Relaxed structures: F-43m GaP(110) on I-42d CuBSe2(101)

4 cells of GaP(110) on 3 of CuBSe2(101), with [1-11] along [1-3-1]; the film is strained by +2.9% and +1.1% in the plane and −0.7% along its normal. The learned potential PET-MAD placed the film on the substrate, for up to three pairs of terminations. DFT then relaxed up to 6 Å on each side of the interface, with the rest of the substrate held and the rest of the film rigid, and the same atoms of each slab alone.

The interface (24 B, 24 Cu, 40 Ga, 40 P and 48 Se atoms), relaxed in r2SCAN+rVV10:
176
Lattice="7.91 5.4954 0 -7.91 5.4954 0 0 0 50.4" pbc="T T F"
Se -3.991 6.02 7.049
Se 1.282 6.02 7.049
Se 6.555 6.02 7.049
Se -1.547 3.812 7.747
Se 3.727 3.812 7.747
Se 1.09 9.307 7.747
B -2.347 1.992 7.932
B -4.984 7.487 7.932
B 0.29 7.487 7.932
B -2.644 5.412 8.467
B 2.629 5.412 8.467
B -0.008 10.907 8.467
Se 1.237 1.632 8.862
Se -1.399 7.128 8.862
Se 3.874 7.128 8.862
Cu -0.058 3.471 9.594
Cu -2.695 8.966 9.594
Cu 2.579 8.966 9.594
Se -3.705 5.069 10.221
Se 1.568 5.069 10.221
Se 6.841 5.069 10.221
Cu -5.27 6.785 10.754
Cu 0.004 6.785 10.754
Cu 5.277 6.785 10.754
Se -1.321 3.096 11.569
Se 3.953 3.096 11.569
Se 1.316 8.592 11.569
B -2.639 4.658 11.945
B 2.634 4.658 11.945
B -0.002 10.153 11.945
Se 1.075 0.86 12.513
Se -1.562 6.356 12.513
Se 3.712 6.356 12.513
B 0 2.55 13.091
B -2.637 8.046 13.091
B 2.637 8.046 13.091
Se -3.955 4.124 13.456
Se 1.318 4.124 13.456
Se -1.318 9.619 13.456
Cu -5.273 5.931 14.248
Cu 0 5.931 14.248
Cu 5.273 5.931 14.248
Se -1.075 2.125 14.826
Se -3.712 7.621 14.826
Se 1.562 7.621 14.826
Cu -2.637 3.815 15.405
Cu 2.637 3.815 15.405
Cu 0 9.311 15.405
Se -6.592 5.622 16.197
Se -1.318 5.622 16.197
Se 3.955 5.622 16.197
B 0 1.7 16.561
B -2.637 7.196 16.561
B 2.637 7.196 16.561
Se -4.198 3.39 17.14
Se 1.075 3.39 17.14
Se -1.562 8.886 17.14
B -5.273 5.08 17.718
B 0 5.08 17.718
B 5.273 5.08 17.718
Se -1.318 1.158 18.083
Se -3.955 6.654 18.083
Se 1.318 6.654 18.083
Cu -2.637 2.965 18.875
Cu 2.637 2.965 18.875
Cu 0 8.461 18.875
Se -1.075 4.684 19.419
Se 4.197 4.641 19.459
Se -6.348 4.685 19.452
Cu 2.574 6.271 20.036
Cu -0.042 0.834 20.056
Cu -2.767 6.295 20.131
Se 3.857 8.118 20.717
Se 1.329 2.631 20.796
Se -1.34 8.083 20.785
B 0.01 4.216 21.119
B -5.302 4.238 21.199
B 5.262 4.172 21.191
Se 1.102 5.847 21.825
Se 6.323 5.875 21.793
Se -4.228 5.867 22.015
B -2.734 2.075 22.203
B -0.003 7.587 22.296
B 2.543 2.097 22.406
Se -1.505 3.742 22.428
Se 1.212 9.254 22.647
Se 3.99 3.64 22.775
Cu 2.521 5.335 23.683
Cu 7.67 5.516 23.774
Se 4.095 7.288 23.905
Cu -2.364 5.349 24.048
Se 1.248 1.972 24.062
Se -0.839 7.231 24.115
Cu -4.956 3.753 24.305
Cu -2.014 9.252 24.341
Cu -0.375 3.632 24.486
P 2.641 5.093 25.936
P 6.644 5.123 25.929
P -5.155 4.898 26.118
Ga 0.865 0.737 26.208
P -1.209 4.803 26.158
Ga 0.634 6.286 26.163
Ga 4.656 6.35 26.154
Ga -3.192 6.079 26.371
Ga 2.644 3.674 27.829
P -3.226 7.843 27.884
P 0.686 7.821 27.94
Ga -1.238 9.201 27.862
P 0.727 2.266 27.977
P 4.658 7.753 28.027
Ga 2.709 9.075 28.029
Ga -1.283 3.529 28.09
P 2.677 5.001 29.824
P 6.646 5.022 29.843
Ga -3.243 6.406 29.837
Ga 0.712 6.384 29.843
Ga 0.722 0.865 29.878
P -5.21 5.035 29.88
P -1.267 5.045 29.885
Ga 4.654 6.333 29.889
P -3.243 2.28 31.765
P 0.712 2.28 31.765
Ga -5.221 3.631 31.765
Ga -1.266 3.631 31.765
Ga 2.689 3.631 31.765
P -3.243 7.776 31.765
P 0.712 7.776 31.765
Ga -1.266 9.127 31.765
Ga 0.712 0.883 33.672
P -5.221 5.028 33.672
P -1.266 5.028 33.672
P 2.689 5.028 33.672
P 6.644 5.028 33.672
Ga -3.243 6.379 33.672
Ga 0.712 6.379 33.672
Ga 4.667 6.379 33.672
P -3.243 2.28 35.58
P 0.712 2.28 35.58
Ga -5.221 3.631 35.58
Ga -1.266 3.631 35.58
Ga 2.689 3.631 35.58
P -3.243 7.776 35.58
P 0.712 7.776 35.58
Ga -1.266 9.127 35.58
Ga 0.712 0.883 37.487
P -5.221 5.028 37.487
P -1.266 5.028 37.487
P 2.689 5.028 37.487
P 6.644 5.028 37.487
Ga -3.243 6.379 37.487
Ga 0.712 6.379 37.487
Ga 4.667 6.379 37.487
P -3.243 2.259 39.404
P 0.712 2.259 39.404
Ga -1.264 3.618 39.373
Ga 2.691 3.618 39.373
P -3.243 7.755 39.404
P 0.712 7.755 39.404
Ga -1.264 9.114 39.373
Ga 2.691 9.114 39.373
P -5.222 5.034 41.292
P -1.267 5.034 41.292
P 2.688 5.034 41.292
P 6.643 5.034 41.292
Ga 0.712 0.882 41.361
Ga -3.243 6.378 41.361
Ga 0.712 6.378 41.361
Ga 4.667 6.378 41.361
Ga -1.272 3.255 42.798
Ga 2.683 3.255 42.798
Ga -1.272 8.75 42.798
Ga 2.683 8.75 42.798
P 0.705 2.138 43.379
P -3.25 7.633 43.379
P 0.705 7.633 43.379
P 4.66 7.633 43.379

The strained slab of F-43m GaP(110) alone (40 Ga and 40 P atoms), relaxed in r2SCAN+rVV10:
80
Lattice="7.91 5.4954 0 -7.91 5.4954 0 0 0 30.72" pbc="T T F"
P -5.226 4.884 6.608
P -1.271 4.884 6.607
P 2.683 4.885 6.607
P 6.639 4.885 6.607
Ga 0.707 0.506 7.189
Ga -3.248 6.002 7.188
Ga 0.706 6.002 7.188
Ga 4.662 6.002 7.188
Ga -5.219 3.628 8.626
Ga -1.264 3.628 8.626
Ga 2.691 3.63 8.626
Ga -1.264 9.124 8.625
P -3.244 2.284 8.695
P 0.712 2.285 8.695
P -3.244 7.781 8.695
P 0.71 7.781 8.694
Ga 0.714 0.869 10.614
P -5.221 5.005 10.582
P -1.266 5.007 10.582
P 2.689 5.006 10.583
P 6.645 5.006 10.582
Ga -3.242 6.365 10.613
Ga 0.713 6.365 10.613
Ga 4.668 6.364 10.614
P -3.243 2.279 12.499
P 0.712 2.279 12.499
Ga -5.221 3.63 12.499
Ga -1.266 3.63 12.499
Ga 2.689 3.63 12.499
P -3.243 7.774 12.499
P 0.712 7.774 12.499
Ga -1.266 9.125 12.499
Ga 0.712 0.882 14.407
P -5.221 5.027 14.407
P -1.266 5.027 14.407
P 2.689 5.027 14.407
P 6.644 5.027 14.407
Ga -3.243 6.377 14.407
Ga 0.712 6.378 14.407
Ga 4.666 6.378 14.407
P -3.243 2.279 16.314
P 0.712 2.279 16.314
Ga -5.221 3.63 16.314
Ga -1.266 3.63 16.314
Ga 2.689 3.63 16.314
P -3.243 7.774 16.314
P 0.712 7.774 16.314
Ga -1.266 9.125 16.314
Ga 0.712 0.882 18.222
P -5.221 5.027 18.222
P -1.266 5.027 18.222
P 2.689 5.027 18.222
P 6.644 5.027 18.222
Ga -3.243 6.377 18.222
Ga 0.712 6.378 18.222
Ga 4.666 6.378 18.222
P -3.243 2.258 20.138
P 0.712 2.258 20.138
Ga -1.264 3.617 20.108
Ga 2.691 3.617 20.108
P -3.243 7.753 20.138
P 0.712 7.753 20.138
Ga -1.264 9.112 20.108
Ga 2.691 9.113 20.108
P -5.222 5.033 22.027
P -1.267 5.033 22.027
P 2.688 5.033 22.027
P 6.643 5.033 22.027
Ga 0.712 0.881 22.095
Ga -3.243 6.376 22.095
Ga 0.712 6.376 22.095
Ga 4.667 6.376 22.095
Ga -1.272 3.253 23.532
Ga 2.683 3.253 23.532
Ga -1.272 8.749 23.532
Ga 2.683 8.749 23.532
P 0.705 2.136 24.113
P -3.25 7.632 24.113
P 0.705 7.632 24.113
P 4.66 7.632 24.113

The interface (24 B, 24 Cu, 40 Ga, 40 P and 48 Se atoms), relaxed in r2SCAN+rVV10:
176
Lattice="7.91 5.4954 0 -7.91 5.4954 0 0 0 50.4" pbc="T T F"
Se -3.314 2.655 7.057
Se 1.959 2.655 7.057
Se -0.678 8.151 7.057
Cu 0.083 1.523 7.327
Cu -2.554 7.018 7.327
Cu 2.72 7.018 7.327
Cu -5.023 3.924 8.109
Cu 0.25 3.924 8.109
Cu 5.524 3.924 8.109
Se -4.029 6.006 8.659
Se 1.244 6.006 8.659
Se 6.517 6.006 8.659
B -2.696 2.156 8.958
B 2.577 2.156 8.958
B -0.06 7.652 8.958
Se -1.565 3.82 9.586
Se 3.709 3.82 9.586
Se 1.072 9.315 9.586
B 0.003 0.025 10.156
B -2.634 5.52 10.156
B 2.639 5.52 10.156
Se 1.303 1.599 10.523
Se -1.333 7.095 10.523
Se 3.94 7.095 10.523
Cu -0.002 3.41 11.312
Cu -2.639 8.906 11.312
Cu 2.634 8.906 11.312
Se -3.711 5.089 11.887
Se 1.562 5.089 11.887
Se 6.835 5.089 11.887
Cu -5.273 6.781 12.462
Cu 0 6.781 12.462
Cu 5.273 6.781 12.462
Se -1.318 3.092 13.254
Se 3.955 3.092 13.254
Se 1.318 8.588 13.254
B -2.637 4.666 13.618
B 2.637 4.666 13.618
B 0 10.161 13.618
Se 1.075 0.86 14.197
Se -1.562 6.356 14.197
Se 3.712 6.356 14.197
B 0 2.55 14.775
B -2.637 8.046 14.775
B 2.637 8.046 14.775
Se -3.955 4.124 15.14
Se 1.318 4.124 15.14
Se -1.318 9.619 15.14
Cu -5.273 5.931 15.932
Cu 0 5.931 15.932
Cu 5.273 5.931 15.932
Se -1.075 2.125 16.51
Se -3.712 7.621 16.51
Se 1.562 7.621 16.51
Cu -2.637 3.815 17.089
Cu 2.637 3.815 17.089
Cu 0 9.311 17.089
Se -6.592 5.622 17.88
Se -1.318 5.622 17.88
Se 3.955 5.622 17.88
B 0 1.7 18.245
B -2.637 7.196 18.245
B 2.637 7.196 18.245
Se -4.198 3.39 18.824
Se 1.075 3.39 18.824
Se -1.562 8.886 18.824
B -5.283 5.069 19.418
B 0.006 5.098 19.402
B 5.273 5.072 19.38
Se 1.285 6.73 19.729
Se -1.315 1.148 19.769
Se -3.948 6.633 19.794
Cu 2.672 2.967 20.53
Cu -2.63 2.954 20.555
Cu -0.194 8.454 20.721
Se -1.098 4.695 21.126
Se 4.158 4.721 21.083
Se -6.329 4.562 21.156
Cu 2.853 6.558 21.565
Cu 0.007 0.746 21.683
Cu -2.618 6.472 21.768
Se 1.275 2.623 22.404
Se -3.785 2.742 22.624
Se -1.431 8.251 22.729
B 5.178 4.221 22.799
B 0.087 4.255 22.803
B -5.221 4.257 22.897
Se 1.019 6.128 22.981
Se 6.406 5.886 23.451
Se -4.261 5.965 23.537
B 2.369 2.174 24.061
B -2.439 2.209 24.162
Se 3.696 3.841 24.318
Se -1.033 3.766 24.431
B 1.248 7.236 24.529
Se 1.553 9.157 24.477
P 1.537 1.56 25.826
Ga 7.311 5.806 25.905
P 5.201 7.019 26.016
P -2.423 7.077 25.985
Ga 3.403 5.454 26.15
Ga -4.366 5.812 26.186
P 1.281 6.558 26.265
Ga -0.845 5.485 26.369
P -0.546 9.749 27.791
Ga 1.436 2.823 27.87
P -4.565 4.189 27.9
Ga -2.461 8.285 27.937
Ga 1.377 8.322 27.887
Ga -2.656 2.822 27.991
P 3.44 4.103 28.031
P -0.618 4.017 28.102
P 1.414 1.421 29.803
Ga -4.53 5.568 29.835
Ga 7.354 5.558 29.796
P 1.387 6.934 29.832
P 5.335 6.877 29.848
Ga -0.577 5.567 29.883
Ga 3.355 5.566 29.869
P -2.534 6.915 29.862
Ga -2.553 2.809 31.749
Ga 1.402 2.809 31.749
P -4.53 4.16 31.749
P -0.575 4.16 31.749
P 3.38 4.16 31.749
Ga -2.553 8.304 31.749
Ga 1.402 8.304 31.749
P -0.575 9.655 31.749
P 1.402 1.412 33.656
Ga -4.53 5.557 33.656
Ga -0.576 5.557 33.656
Ga 3.379 5.557 33.656
Ga 7.334 5.557 33.656
P -2.553 6.907 33.656
P 1.402 6.907 33.656
P 5.357 6.907 33.656
Ga -2.553 2.809 35.564
Ga 1.402 2.809 35.564
P -4.53 4.16 35.564
P -0.575 4.16 35.564
P 3.38 4.16 35.564
Ga -2.553 8.304 35.564
Ga 1.402 8.304 35.564
P -0.575 9.655 35.564
P 1.402 1.412 37.471
Ga -4.53 5.557 37.471
Ga -0.576 5.557 37.471
Ga 3.379 5.557 37.471
Ga 7.334 5.557 37.471
P -2.553 6.907 37.471
P 1.402 6.907 37.471
P 5.357 6.907 37.471
Ga -2.551 2.821 39.357
Ga 1.404 2.821 39.357
P -4.53 4.181 39.388
P -0.575 4.181 39.388
P 3.38 4.181 39.388
Ga -2.551 8.317 39.357
Ga 1.404 8.317 39.357
P -0.575 9.676 39.388
P 1.401 1.406 41.276
Ga -4.53 5.558 41.345
Ga -0.575 5.558 41.345
Ga 3.38 5.558 41.345
Ga 7.335 5.558 41.345
P -2.554 6.901 41.276
P 1.401 6.901 41.276
P 5.356 6.901 41.276
Ga -2.559 3.185 42.782
Ga 1.396 3.185 42.782
Ga -2.559 8.681 42.782
Ga 1.396 8.681 42.782
P -4.537 4.302 43.363
P -0.582 4.302 43.363
P 3.373 4.302 43.363
P -0.582 9.798 43.363
